Relaxed point defects in CdSb2O6 (P321)

Each is one defect in a periodic cell, named by the atoms that it adds and removes. Nearby atoms may have rearranged, and its site needn't be the most stable one. Unless it was free, the lattice is the bulk crystal's, which may come from another functional.

O in place of one Cd atom (Cd8O55Sb18, charge +1, atomic moments summing to 0.9 μB), loosely relaxed in r2SCAN+rVV10:
81
Lattice="4.4517 -7.7105 4.8383 -8.9033 0 4.8383 -4.4517 -7.7105 -4.8383" pbc="T T T"
Sb -3.085 -5.381 -2.471
Sb -3.153 -10.023 -2.442
Sb -7.03 -7.872 -2.4
O -7.414 -9.483 -1.35
O -1.501 -9.448 -1.423
O -1.588 -4.613 -1.354
O -4.368 -4.27 -1.404
O -3.195 -11.737 -1.345
O -3.062 -6.892 -1.165
O -4.471 -9.323 -1.146
O -5.862 -6.938 -1.142
O -8.628 -7 -0.921
Cd -6.067 -10.612 0.03
Sb -13.25 -7.717 -0.018
O -9.404 -7.706 -0.008
Sb -4.419 -7.71 -0.004
Cd -1.122 -7.662 -0.039
Cd -6.014 -4.803 -0.034
Cd -1.655 -2.873 -0.023
Cd -1.728 -12.648 0.057
O -8.622 -8.412 0.902
O -5.859 -8.492 1.138
O -3.051 -8.542 1.149
O -1.361 -0.831 1.118
O -0.023 -13.823 1.158
O -11.97 -8.512 1.204
O -4.446 -6.127 1.175
O -7.714 -11.379 1.326
O 0.323 -8.645 1.329
O -10.409 -5.864 1.295
O -7.416 -5.927 1.316
O -6.025 -3.082 1.311
O -4.385 -11.174 1.392
O -1.612 -10.862 1.369
O -1.493 -5.948 1.378
O -3.217 -3.676 1.359
O 0.036 -3.463 1.372
O -4.119 -0.928 1.446
O -3.121 -13.837 1.691
Sb -8.948 -5.083 2.35
Sb -7.612 -13.111 2.44
Sb -9.006 -10.361 2.388
Sb -0.007 -10.282 2.387
Sb -3.102 -10.036 2.439
Sb 1.759 -7.709 2.441
Sb -7.062 -7.55 2.353
Sb -3.096 -5.387 2.426
Sb 0.001 -5.147 2.442
Sb -4.487 -2.609 2.446
Sb -7.536 -2.322 2.427
Sb -4.546 -12.781 2.516
O -7.575 -9.279 3.16
O -8.587 -6.772 3.353
O -6.111 -12.236 3.513
O -8.899 -11.977 3.485
O -1.497 -9.5 3.479
O 1.415 -9.381 3.473
O 0.353 -6.755 3.543
O -1.572 -4.633 3.515
O -4.402 -4.315 3.479
O -7.687 -4.057 3.458
O -5.951 -1.844 3.503
O -7.502 -14.6 3.644
O -3.269 -11.756 3.572
O -4.481 -9.302 3.656
O -5.836 -6.891 3.689
O -3.045 -6.915 3.686
O 3.063 -6.926 3.71
O -8.889 -1.606 3.67
Cd -6.164 -10.471 4.837
Sb -4.43 -7.705 4.847
Cd -6.154 -4.862 4.808
Cd -1.131 -7.729 4.87
O -5.864 -8.486 5.974
O -3.05 -8.504 5.99
O -4.468 -6.089 5.983
O -7.682 -11.36 6.138
O -6.078 -3.118 6.149
O -4.412 -11.078 6.186
O -7.486 -6.055 6.205
O -1.493 -5.943 6.282

O in place of one Cd atom (Cd8O55Sb18, charge -1, atomic moments summing to 0.9 μB), loosely relaxed in r2SCAN+rVV10:
81
Lattice="4.4517 -7.7105 4.8383 -8.9033 0 4.8383 -4.4517 -7.7105 -4.8383" pbc="T T T"
Sb -7.064 -7.777 -2.468
Sb -3.102 -10.042 -2.417
Sb -3.091 -5.386 -2.435
O -7.43 -9.397 -1.398
O -4.405 -4.285 -1.377
O -3.223 -11.753 -1.307
O -1.512 -9.501 -1.336
O -8.534 -6.745 -1.285
O -1.588 -4.602 -1.331
O -5.859 -6.924 -1.167
O -4.453 -9.322 -1.141
O -3.073 -6.895 -1.142
O -9.457 -7.435 -0.598
Cd -1.645 -12.594 0.005
Cd -6.132 -10.542 0.013
Sb -13.241 -7.725 -0.019
Sb -4.447 -7.713 0.007
Cd -1.146 -7.703 -0.012
Cd -6.102 -4.862 0.003
Cd -1.634 -2.873 0.007
O -1.36 -0.821 1.117
O 0.003 -13.829 1.156
O -11.975 -8.541 1.201
O -5.834 -8.503 1.164
O -3.048 -8.513 1.165
O -4.446 -6.102 1.161
O -7.664 -11.387 1.346
O 1.222 -11.369 1.344
O -4.388 -11.119 1.342
O -10.431 -5.897 1.349
O -6.022 -3.095 1.297
O -1.593 -10.828 1.365
O -8.559 -8.668 1.359
O 0.304 -8.638 1.387
O -7.463 -6.042 1.361
O -1.502 -5.938 1.391
O -3.222 -3.652 1.364
O 0.055 -3.467 1.388
O -3.043 -13.758 1.466
Sb -7.597 -13.077 2.422
Sb -4.5 -12.772 2.4
Sb -8.917 -10.257 2.404
Sb -0.007 -10.289 2.421
Sb -3.102 -10.023 2.426
Sb -7.187 -7.729 2.409
Sb -3.113 -5.365 2.426
Sb -8.942 -5.161 2.389
Sb -4.494 -2.565 2.445
Sb -7.554 -2.356 2.411
Sb 1.753 -7.714 2.459
Sb -0.006 -5.143 2.461
O -6.047 -12.278 3.471
O -8.855 -11.954 3.482
O -3.23 -11.75 3.492
O -1.504 -9.492 3.487
O -7.477 -9.386 3.517
O 1.419 -9.393 3.5
O -8.587 -6.763 3.493
O 0.323 -6.768 3.541
O -1.589 -4.606 3.514
O -4.402 -4.276 3.485
O -7.688 -4.075 3.463
O -5.993 -1.863 3.487
O -7.56 -14.603 3.586
O -4.457 -9.314 3.667
O -5.873 -6.926 3.674
O -3.078 -6.902 3.676
O 3.05 -6.939 3.721
O -8.895 -1.622 3.666
Sb -4.479 -7.704 4.836
Cd -6.15 -4.852 4.822
Cd -6.118 -10.558 4.861
Cd -1.186 -7.72 4.857
O -5.867 -8.501 6.013
O -3.087 -8.531 5.974
O -4.467 -6.087 5.967
O -4.394 -11.155 6.18
O 0.311 -8.619 6.226
O -7.478 -6.049 6.239
O -1.496 -5.927 6.213
O -6.044 -3.162 6.232

O in place of one Sb atom (Cd9O55Sb17, charge +1, atomic moments summing to 1.7 μB), loosely relaxed in r2SCAN+rVV10:
81
Lattice="4.4517 -7.7105 4.8383 -8.9033 0 4.8383 -4.4517 -7.7105 -4.8383" pbc="T T T"
O -4.57 -7.939 -3.933
O -3.305 -8.565 -3.566
Sb -3.127 -10.136 -2.269
Sb -7.201 -7.665 -2.267
Sb -3.07 -5.332 -2.32
O -3.15 -11.837 -1.272
O -1.507 -9.475 -1.332
O -7.492 -9.365 -1.299
O -8.702 -6.799 -1.275
O -1.5 -4.586 -1.339
O -4.291 -4.156 -1.241
O -4.456 -9.342 -1.079
O -5.836 -6.899 -1.103
O -3.048 -6.908 -1.116
Cd -1.503 -2.786 -0.051
Cd -6.106 -10.586 -0.001
Cd -1.121 -7.691 0.001
Cd -6.076 -4.837 -0.031
Cd -1.578 -12.679 0.09
Cd -10.247 -7.783 0.065
Sb -4.425 -7.711 0.057
O -3.042 -8.572 1.167
O -5.855 -8.514 1.155
O -4.402 -6.073 1.16
O -0.013 -13.632 1.333
O -7.704 -11.355 1.313
O -10.55 -10.687 1.311
O -8.624 -8.615 1.332
O -7.444 -6.037 1.328
O -5.955 -3.076 1.282
O -3.992 -0.929 1.322
O -4.459 -11.204 1.412
O -1.548 -10.863 1.387
O 0.354 -8.637 1.354
O -10.43 -5.983 1.391
O -1.446 -5.967 1.398
O -3.066 -3.615 1.379
O 0.071 -3.482 1.448
O -1.27 -0.901 1.378
O -3.059 -13.77 1.453
Sb -7.727 -13.085 2.299
Sb 1.864 -7.728 2.323
Sb -7.514 -2.321 2.274
Sb 0.034 -10.255 2.438
Sb -8.937 -10.241 2.391
Sb -3.091 -10.104 2.415
Sb -7.156 -7.704 2.389
Sb -3.056 -5.347 2.411
Sb -8.884 -5.143 2.365
Sb -4.404 -2.551 2.381
Sb -4.561 -12.884 2.477
Sb 0.049 -5.204 2.461
O -8.951 -11.955 3.399
O -7.477 -9.384 3.438
O 1.547 -9.349 3.443
O -4.378 -4.236 3.436
O -7.662 -3.987 3.425
O -5.941 -1.682 3.369
O -6.219 -12.503 3.541
O -3.265 -11.798 3.513
O -1.488 -9.488 3.475
O -8.561 -6.751 3.466
O 0.544 -6.79 3.544
O -1.518 -4.676 3.548
O -8.816 -1.605 3.531
O -4.45 -9.355 3.63
O -5.846 -6.906 3.608
O -3.016 -6.92 3.6
Sb -4.43 -7.709 4.714
Cd -6.119 -10.609 4.779
Cd -1.08 -7.703 4.799
Cd -6.147 -4.791 4.776
O -4.5 -6.032 5.759
O -5.79 -8.537 5.897
O -3.028 -8.473 5.897
O -4.354 -11.2 6.087
O -7.62 -11.354 6.22
O -7.452 -6.043 6.155
O -1.588 -5.999 6.222
O -4.152 -7.018 8.229
O -5.565 -6.821 8.341

O in place of one Sb atom (Cd9O55Sb17, charge +3), loosely relaxed in r2SCAN+rVV10:
81
Lattice="4.4517 -7.7105 4.8383 -8.9033 0 4.8383 -4.4517 -7.7105 -4.8383" pbc="T T T"
O -4.438 -7.793 -3.914
O -5.594 -8.444 -3.461
O -3.211 -8.431 -3.487
Sb -3.013 -5.364 -2.271
Sb -3.124 -10.15 -2.231
Sb -7.197 -7.635 -2.241
O -3.151 -11.873 -1.285
O -1.516 -9.513 -1.269
O -7.47 -9.329 -1.284
O -8.69 -6.756 -1.296
O -1.504 -4.527 -1.314
O -4.345 -4.274 -1.301
O -4.444 -9.309 -1.083
O -5.814 -6.876 -1.108
O -3.042 -6.926 -1.107
Cd -6.046 -10.546 -0.053
Cd -1.542 -12.727 0.007
Cd -1.136 -7.672 0.001
Cd -6.096 -4.824 0.003
Cd -1.564 -2.723 -0.003
Cd -10.182 -7.731 0.052
Sb -4.435 -7.693 0.096
O 0.074 -13.892 1.249
O -7.723 -11.205 1.215
O -3.044 -8.553 1.185
O -5.873 -8.484 1.176
O -4.412 -6.057 1.177
O 1.152 -11.547 1.278
O -10.565 -10.636 1.315
O 0.3 -8.759 1.263
O -5.941 -3.046 1.298
O -3.903 -0.93 1.304
O -2.986 -13.754 1.446
O -4.458 -11.176 1.4
O -1.617 -10.947 1.367
O -8.646 -8.54 1.391
O -10.389 -5.954 1.432
O -7.431 -5.985 1.387
O -1.474 -5.95 1.384
O -3.082 -3.616 1.389
O 0.054 -3.434 1.464
Sb -7.578 -12.895 2.115
Sb 1.724 -7.811 2.258
Sb -7.489 -2.29 2.289
Sb -4.494 -12.853 2.439
Sb -0.029 -10.366 2.38
Sb -8.958 -10.182 2.407
Sb -3.112 -10.087 2.421
Sb -7.151 -7.667 2.434
Sb -3.068 -5.348 2.432
Sb 0.022 -5.207 2.442
Sb -8.854 -5.088 2.43
Sb -4.381 -2.536 2.401
O -8.907 -12.018 3.305
O 1.487 -9.477 3.351
O -5.911 -1.64 3.368
O -6.192 -12.475 3.48
O -3.281 -11.771 3.537
O -1.485 -9.536 3.452
O -7.477 -9.382 3.455
O 0.459 -6.845 3.487
O -8.537 -6.695 3.53
O -1.524 -4.658 3.538
O -4.379 -4.223 3.465
O -7.687 -3.873 3.505
O -4.464 -9.345 3.645
O 3.181 -7.219 3.59
O -8.725 -1.354 3.609
O -5.834 -6.867 3.657
O -3.03 -6.896 3.657
Sb -4.439 -7.721 4.744
Cd -6.134 -10.625 4.813
Cd -1.076 -7.768 4.797
Cd -6.144 -4.785 4.807
O -5.828 -8.555 5.891
O -3.017 -8.457 5.917
O -4.482 -6.075 5.918
O -4.367 -11.142 6.147
O -1.502 -5.931 6.118
O -7.467 -6.062 6.153
O -4.444 -7.637 8.022

O in place of one Sb atom (Cd9O55Sb17, charge -1, atomic moments summing to 1.7 μB), loosely relaxed in r2SCAN+rVV10:
81
Lattice="4.4517 -7.7105 4.8383 -8.9033 0 4.8383 -4.4517 -7.7105 -4.8383" pbc="T T T"
Sb -3.103 -10.072 -2.439
Sb -7.132 -7.706 -2.433
Sb -3.095 -5.377 -2.406
O -3.14 -11.792 -1.361
O -1.495 -9.482 -1.409
O -7.452 -9.369 -1.354
O -8.567 -6.753 -1.378
O -4.309 -4.366 -1.35
O -1.517 -4.674 -1.321
O -4.425 -9.344 -1.153
O -3.059 -6.968 -1.196
O -5.859 -6.922 -1.149
Cd -1.207 -7.645 -0.08
Cd -6.022 -4.773 -0.065
Cd -1.728 -2.857 -0.085
Cd -6.067 -10.572 -0.006
Cd -10.045 -7.693 -0.023
Sb -4.453 -7.706 -0.012
Cd -1.531 -12.499 0.08
O -11.956 -8.562 1.13
O -4.437 -6.083 1.138
O 0.009 -13.864 1.173
O -1.47 -10.503 1.249
O -5.841 -8.516 1.152
O -3.093 -8.47 1.184
O -1.38 -0.813 1.172
O -7.633 -11.372 1.331
O -4.283 -11.124 1.331
O 0.149 -8.8 1.271
O -8.566 -8.642 1.321
O -7.429 -6.025 1.344
O -2.966 -13.72 1.355
O -10.372 -5.977 1.377
O -1.505 -5.965 1.395
O -3.176 -3.667 1.383
O 0.057 -3.485 1.362
O -6.011 -3.101 1.37
O -4.121 -0.929 1.368
O -0.334 -9.941 1.957
Sb -7.531 -13.077 2.413
Sb -4.42 -12.826 2.403
Sb -8.895 -10.271 2.381
Sb -7.132 -7.703 2.399
Sb -3.109 -5.38 2.434
Sb 0.008 -5.173 2.44
Sb -8.879 -5.147 2.407
Sb -4.433 -2.566 2.426
Sb -7.54 -2.338 2.426
Sb -3.118 -9.963 2.496
Sb 1.774 -7.774 2.548
O -5.999 -12.268 3.458
O -8.812 -11.95 3.461
O -3.17 -11.747 3.458
O -7.471 -9.369 3.455
O 1.506 -9.338 3.49
O -8.543 -6.776 3.481
O 0.306 -6.78 3.521
O -1.563 -4.618 3.504
O -4.392 -4.262 3.491
O -7.634 -4.049 3.486
O -5.935 -1.765 3.477
O -1.69 -9.469 3.636
O -7.491 -14.586 3.685
O -4.55 -9.316 3.699
O -5.837 -6.889 3.654
O -3.093 -6.892 3.7
O 3.105 -6.843 3.69
O -8.877 -1.602 3.668
Cd -1.154 -7.754 4.835
Sb -8.898 -0.007 4.835
Cd -6.164 -10.552 4.904
Sb -4.483 -7.709 4.855
Cd -6.134 -4.9 4.858
O -5.925 -8.477 5.961
O -3.102 -8.509 6.029
O -4.44 -6.092 6.008
O -7.649 -11.533 6.106
O -4.376 -11.153 6.2
O -7.517 -6.173 6.208
O -1.472 -5.92 6.187
O -6.015 -3.132 6.167

O in place of one Sb atom (Cd9O55Sb17, charge -3), loosely relaxed in r2SCAN+rVV10:
81
Lattice="4.4517 -7.7105 4.8383 -8.9033 0 4.8383 -4.4517 -7.7105 -4.8383" pbc="T T T"
O -4.555 -8.371 -4.131
O -3.352 -8.419 -3.319
Sb -3.145 -5.373 -2.358
Sb -3.128 -10.133 -2.274
Sb -7.13 -7.635 -2.331
O -1.494 -9.462 -1.366
O -1.545 -4.633 -1.351
O -3.159 -11.847 -1.288
O -7.478 -9.341 -1.322
O -8.622 -6.743 -1.33
O -4.297 -4.132 -1.22
O -4.425 -9.373 -0.99
O -5.897 -6.917 -0.981
O -3.034 -6.867 -1.012
Cd -10.338 -7.652 -0.078
Cd -1.52 -2.78 -0.126
Cd -1.42 -12.858 0.016
Cd -6.13 -10.574 0.034
Cd -1.112 -7.684 0.032
Cd -6.08 -4.807 0.005
Sb -4.429 -7.703 0.074
O -5.836 -8.533 1.2
O -3.024 -8.505 1.202
O -4.456 -6.071 1.202
O -7.705 -11.393 1.304
O -4.373 -11.143 1.348
O -1.537 -10.846 1.334
O 0.358 -8.655 1.334
O -8.657 -8.624 1.296
O -7.47 -6.068 1.314
O -5.99 -3.044 1.31
O -3.032 -13.756 1.371
O -10.446 -5.975 1.386
O -1.518 -5.899 1.358
O -3.131 -3.595 1.366
O 0.06 -3.456 1.426
O -1.295 -1.005 1.457
O -0.162 -13.738 1.561
Sb -7.592 -13.135 2.415
Sb -4.478 -12.833 2.405
Sb -8.926 -10.27 2.362
Sb 0.027 -10.267 2.421
Sb -3.062 -10.072 2.396
Sb -7.181 -7.711 2.377
Sb 1.824 -7.699 2.413
Sb -3.094 -5.317 2.414
Sb -8.914 -5.154 2.362
Sb 0.002 -5.176 2.436
Sb -4.433 -2.521 2.405
Sb -7.593 -2.329 2.355
O -9.041 -1.735 3.336
O -6.03 -12.238 3.432
O -8.846 -11.923 3.441
O -3.166 -11.778 3.447
O -7.481 -9.382 3.412
O -8.598 -6.786 3.444
O 0.26 -6.812 3.447
O -7.605 -4.107 3.395
O -7.52 -14.611 3.538
O -1.491 -9.471 3.456
O 1.416 -9.342 3.493
O 3.065 -6.862 3.494
O -1.564 -4.583 3.496
O -4.398 -4.222 3.457
O -5.959 -1.774 3.45
O -4.425 -9.324 3.616
O -5.854 -6.905 3.599
O -3.061 -6.871 3.624
Cd -6.098 -10.558 4.837
Sb -4.453 -7.703 4.769
Cd -6.137 -4.859 4.834
Cd -1.144 -7.703 4.857
O -5.906 -8.491 5.824
O -3.041 -8.539 5.86
O -4.441 -6.061 5.861
O -4.296 -11.284 6.027
O -7.572 -6.055 6.109
O -1.483 -5.854 6.121
O -7.602 -11.352 6.229
O 0.4 -8.604 6.194
O -6.095 -3.06 6.176

O in place of one Sb atom (Cd9O55Sb17, charge -5), loosely relaxed in r2SCAN+rVV10:
81
Lattice="4.4517 -7.7105 4.8383 -8.9033 0 4.8383 -4.4517 -7.7105 -4.8383" pbc="T T T"
Sb -3.06 -10.05 -2.352
Sb -3.117 -5.376 -2.364
Sb -7.139 -7.736 -2.341
O -3.133 -11.816 -1.309
O -8.615 -6.798 -1.292
O -1.563 -4.552 -1.313
O -4.353 -4.181 -1.254
O -1.41 -9.584 -1.236
O -7.595 -9.398 -1.218
O -4.372 -9.402 -0.969
O -5.896 -6.92 -0.986
O -3.012 -6.86 -1.003
Cd -6.105 -10.581 0.017
Cd -10.412 -7.745 0.04
Sb -4.432 -7.72 0.039
Cd -1.116 -7.73 0.033
Cd -6.091 -4.851 0.028
Cd -1.441 -2.503 0.034
Cd -1.434 -12.797 0.076
O -5.832 -8.529 1.207
O -3.035 -8.513 1.213
O -4.441 -6.099 1.196
O -6.015 -3.097 1.343
O -3.014 -13.757 1.428
O -0.003 -13.783 1.406
O -7.624 -11.384 1.38
O -4.375 -11.161 1.391
O -10.42 -10.929 1.438
O -1.548 -10.856 1.367
O -8.627 -8.652 1.375
O 0.351 -8.653 1.374
O -11.907 -8.55 1.415
O -7.463 -6.049 1.381
O -10.394 -5.919 1.399
O -1.486 -5.933 1.376
O -3.143 -3.617 1.368
O 0.119 -3.474 1.394
O -4.193 -0.922 1.412
O -1.394 -0.924 1.537
Sb -7.548 -13.149 2.428
Sb 0.021 -10.279 2.439
Sb -3.078 -10.075 2.412
Sb -7.175 -7.714 2.4
Sb -3.075 -5.344 2.399
Sb -8.92 -5.128 2.436
Sb 0.041 -5.143 2.423
Sb -4.455 -2.569 2.437
Sb -7.583 -2.318 2.401
Sb -4.444 -12.879 2.455
Sb -8.871 -10.304 2.453
Sb 1.836 -7.704 2.457
O -7.38 -14.71 3.4
O -9.002 -1.655 3.375
O -5.988 -12.281 3.483
O -3.165 -11.765 3.494
O -1.498 -9.465 3.466
O -7.424 -9.369 3.475
O 1.398 -9.368 3.504
O -8.595 -6.784 3.482
O 0.323 -6.773 3.469
O -1.549 -4.596 3.484
O -4.4 -4.293 3.451
O -7.613 -4.095 3.459
O -5.969 -1.858 3.504
O -8.712 -11.94 3.556
O -4.445 -9.328 3.628
O -5.843 -6.913 3.623
O -3.035 -6.926 3.583
O 2.876 -7.312 4.162
Sb -4.433 -7.707 4.778
Cd -6.071 -10.585 4.865
Cd -1.136 -7.669 4.857
Cd -6.13 -4.879 4.858
O -4.299 -6.004 5.74
O -3.031 -8.581 5.836
O -5.892 -8.488 5.866
O -4.292 -11.265 6.085
O -7.595 -6.106 6.09
O -1.436 -5.817 6.108
O -7.592 -11.323 6.249
O -5.564 -6.485 7.74

O in place of one Sb atom (Cd9O55Sb17, charge +2, atomic moments summing to 0.9 μB), loosely relaxed in r2SCAN+rVV10:
81
Lattice="4.4517 -7.7105 4.8383 -8.9033 0 4.8383 -4.4517 -7.7105 -4.8383" pbc="T T T"
O -4.54 -7.914 -3.846
Sb -3.117 -10.15 -2.264
Sb -7.177 -7.682 -2.272
Sb -3.043 -5.334 -2.338
O -3.14 -11.864 -1.277
O -1.5 -9.514 -1.286
O -7.507 -9.348 -1.261
O -8.675 -6.785 -1.296
O -1.516 -4.551 -1.324
O -4.328 -4.219 -1.296
O -4.427 -9.318 -1.08
O -5.811 -6.881 -1.132
O -3.049 -6.91 -1.146
Cd -6.029 -10.541 -0.06
Cd -1.53 -12.718 0.027
Cd -1.148 -7.655 -0.028
Cd -6.075 -4.826 -0.021
Cd -1.583 -2.764 -0.014
Cd -10.221 -7.737 0.067
Sb -4.423 -7.685 0.06
O 0.159 -13.642 1.139
O -7.69 -11.208 1.222
O -12.179 -8.622 1.245
O -5.862 -8.473 1.159
O -3.045 -8.542 1.178
O -4.405 -6.059 1.167
O -10.527 -10.687 1.323
O 0.287 -8.693 1.288
O -5.957 -3.07 1.315
O -3.98 -0.945 1.334
O -2.988 -13.779 1.436
O -4.451 -11.188 1.408
O -1.595 -10.908 1.366
O -8.645 -8.538 1.384
O -7.417 -5.976 1.386
O -1.476 -5.962 1.404
O -10.377 -5.949 1.404
O -3.099 -3.618 1.41
O -1.273 -0.915 1.393
O 0.061 -3.477 1.458
Sb -7.563 -12.896 2.135
Sb 1.739 -7.787 2.281
Sb -7.506 -2.298 2.291
Sb -4.468 -12.878 2.448
Sb -0.013 -10.312 2.395
Sb -8.939 -10.185 2.399
Sb -3.106 -10.081 2.409
Sb -7.14 -7.663 2.417
Sb -3.074 -5.348 2.434
Sb -8.872 -5.098 2.418
Sb -4.409 -2.548 2.425
Sb 0.022 -5.201 2.459
O -8.874 -12 3.322
O -7.458 -9.371 3.44
O 1.467 -9.413 3.4
O -5.948 -1.655 3.387
O -6.162 -12.479 3.487
O -3.26 -11.77 3.529
O -1.5 -9.513 3.458
O 0.467 -6.817 3.512
O -8.527 -6.7 3.52
O -1.534 -4.658 3.549
O -4.399 -4.243 3.475
O -7.709 -3.885 3.501
O -4.453 -9.336 3.643
O 3.185 -7.206 3.615
O -8.771 -1.386 3.58
O -5.83 -6.867 3.659
O -3.031 -6.887 3.67
Cd -6.104 -10.607 4.784
Cd -1.074 -7.761 4.799
Sb -4.437 -7.714 4.757
Cd -6.164 -4.795 4.805
O -5.821 -8.539 5.902
O -3.017 -8.46 5.922
O -4.474 -6.075 5.939
O -4.36 -11.152 6.132
O -1.495 -5.941 6.135
O -7.64 -11.38 6.174
O -7.462 -6.052 6.169
O -4.435 -7.631 8.082

O in place of one Sb atom (Cd9O55Sb17, charge +4, atomic moments summing to 0.9 μB), loosely relaxed in r2SCAN+rVV10:
81
Lattice="4.4517 -7.7105 4.8383 -8.9033 0 4.8383 -4.4517 -7.7105 -4.8383" pbc="T T T"
O -4.432 -7.786 -3.912
O -5.613 -8.451 -3.481
Sb -3.007 -5.363 -2.269
Sb -3.12 -10.154 -2.234
Sb -7.187 -7.631 -2.249
O -3.147 -11.879 -1.288
O -1.516 -9.527 -1.26
O -7.477 -9.313 -1.263
O -8.68 -6.749 -1.311
O -1.5 -4.519 -1.314
O -4.331 -4.275 -1.282
O -4.44 -9.3 -1.099
O -5.805 -6.878 -1.115
O -3.047 -6.937 -1.128
Cd -6.03 -10.535 -0.059
Cd -1.527 -12.663 0.023
Cd -1.159 -7.662 -0.025
Cd -6.097 -4.849 -0.014
Cd -1.618 -2.761 0.031
Cd -10.139 -7.714 0.051
Sb -4.433 -7.692 0.097
O 0.098 -13.896 1.229
O -7.734 -11.181 1.183
O 0.256 -8.798 1.225
O -5.868 -8.478 1.181
O -3.044 -8.543 1.192
O -4.403 -6.058 1.18
O 1.133 -11.557 1.278
O -10.562 -10.62 1.31
O -12.127 -8.479 1.267
O -5.882 -3.056 1.263
O -3.892 -0.94 1.306
O -2.967 -13.747 1.436
O -4.454 -11.157 1.404
O -1.632 -10.938 1.386
O -8.647 -8.525 1.411
O -7.424 -5.977 1.396
O -1.471 -5.962 1.393
O -10.381 -5.946 1.436
O -3.08 -3.628 1.414
O 0.057 -3.441 1.458
Sb -7.55 -12.855 2.091
Sb 1.643 -7.834 2.193
Sb -7.428 -2.342 2.221
Sb -4.475 -12.842 2.428
Sb -0.048 -10.383 2.395
Sb -8.954 -10.174 2.411
Sb -3.121 -10.069 2.433
Sb -7.14 -7.661 2.441
Sb -3.067 -5.36 2.445
Sb 0.016 -5.202 2.448
Sb -8.851 -5.09 2.438
Sb -4.359 -2.534 2.424
O -8.888 -12.01 3.299
O 1.483 -9.465 3.328
O -5.938 -1.638 3.353
O -6.177 -12.468 3.467
O -3.279 -11.76 3.541
O -1.489 -9.524 3.463
O -7.467 -9.377 3.455
O 0.47 -6.857 3.474
O -8.523 -6.684 3.546
O -1.525 -4.66 3.547
O -4.382 -4.226 3.476
O -7.677 -3.851 3.494
O 3.192 -7.22 3.589
O -4.466 -9.34 3.675
O -5.831 -6.853 3.675
O -3.024 -6.89 3.69
Cd -6.147 -10.633 4.81
Cd -1.066 -7.765 4.812
Sb -4.443 -7.712 4.754
Cd -6.134 -4.773 4.82
O -5.833 -8.545 5.921
O -3.032 -8.448 5.962
O -4.477 -6.112 5.992
O -4.364 -11.137 6.141
O -1.483 -5.911 6.1
O -7.458 -6.064 6.154
O -4.477 -7.71 8.17
O -4.445 -9.106 8.328

O in place of one Sb atom (Cd9O55Sb17, charge -2, atomic moments summing to 0.9 μB), loosely relaxed in r2SCAN+rVV10:
81
Lattice="4.4517 -7.7105 4.8383 -8.9033 0 4.8383 -4.4517 -7.7105 -4.8383" pbc="T T T"
Sb -3.099 -10.068 -2.447
Sb -7.131 -7.709 -2.421
Sb -3.16 -5.283 -2.391
O -3.129 -11.791 -1.371
O -1.486 -9.484 -1.428
O -8.576 -6.753 -1.381
O -7.45 -9.375 -1.338
O -1.531 -4.624 -1.33
O -4.355 -4.361 -1.308
O -4.414 -9.336 -1.163
O -3.047 -6.944 -1.194
O -5.871 -6.939 -1.133
Cd -1.201 -7.67 -0.063
Cd -6.011 -4.76 -0.056
Cd -1.746 -2.852 -0.06
Cd -6.03 -10.557 0.004
Cd -10.066 -7.655 -0.009
Sb -4.43 -7.687 -0.015
Cd -1.508 -12.494 0.083
O -11.966 -8.561 1.123
O -5.833 -8.504 1.146
O -0.031 -13.882 1.193
O -1.415 -10.522 1.242
O -3.076 -8.492 1.164
O -4.443 -6.108 1.192
O -1.388 -0.825 1.18
O -7.619 -11.368 1.307
O -4.24 -11.12 1.326
O 0.189 -8.797 1.275
O -8.568 -8.633 1.301
O -7.44 -6.014 1.349
O -2.965 -13.732 1.352
O -10.404 -5.965 1.406
O -1.506 -5.957 1.398
O -3.182 -3.663 1.41
O 0.056 -3.484 1.363
O -6.015 -3.105 1.406
O -4.124 -0.934 1.389
O -0.197 -10.057 1.873
Sb -7.529 -13.079 2.394
Sb -4.41 -12.821 2.392
Sb -8.891 -10.271 2.351
Sb -7.131 -7.695 2.389
Sb -3.11 -5.378 2.447
Sb 0.01 -5.171 2.442
Sb -8.906 -5.143 2.412
Sb -7.546 -2.338 2.443
Sb -3.06 -9.963 2.521
Sb 1.747 -7.795 2.534
Sb -4.44 -2.565 2.453
O -5.999 -12.268 3.429
O -8.844 -11.964 3.397
O -7.471 -9.37 3.426
O -3.183 -11.756 3.472
O 1.501 -9.332 3.522
O -8.556 -6.779 3.478
O 0.305 -6.772 3.524
O -1.557 -4.608 3.509
O -4.396 -4.264 3.511
O -7.647 -4.054 3.498
O -5.942 -1.751 3.499
O -7.507 -14.571 3.689
O -1.701 -9.462 3.673
O -4.559 -9.312 3.679
O -5.849 -6.896 3.667
O -3.089 -6.884 3.711
O 3.086 -6.854 3.679
O -8.882 -1.603 3.682
Cd -1.146 -7.78 4.83
Sb -4.476 -7.725 4.85
Sb 4.437 -7.709 4.838
Cd -6.147 -10.547 4.89
Cd -6.144 -4.915 4.861
O -7.656 -11.575 5.954
O -5.917 -8.479 5.967
O -4.438 -6.096 5.994
O -3.113 -8.5 6.061
O -6.019 -3.123 6.141
O -4.369 -11.148 6.205
O -7.53 -6.177 6.201
O -1.465 -5.929 6.173
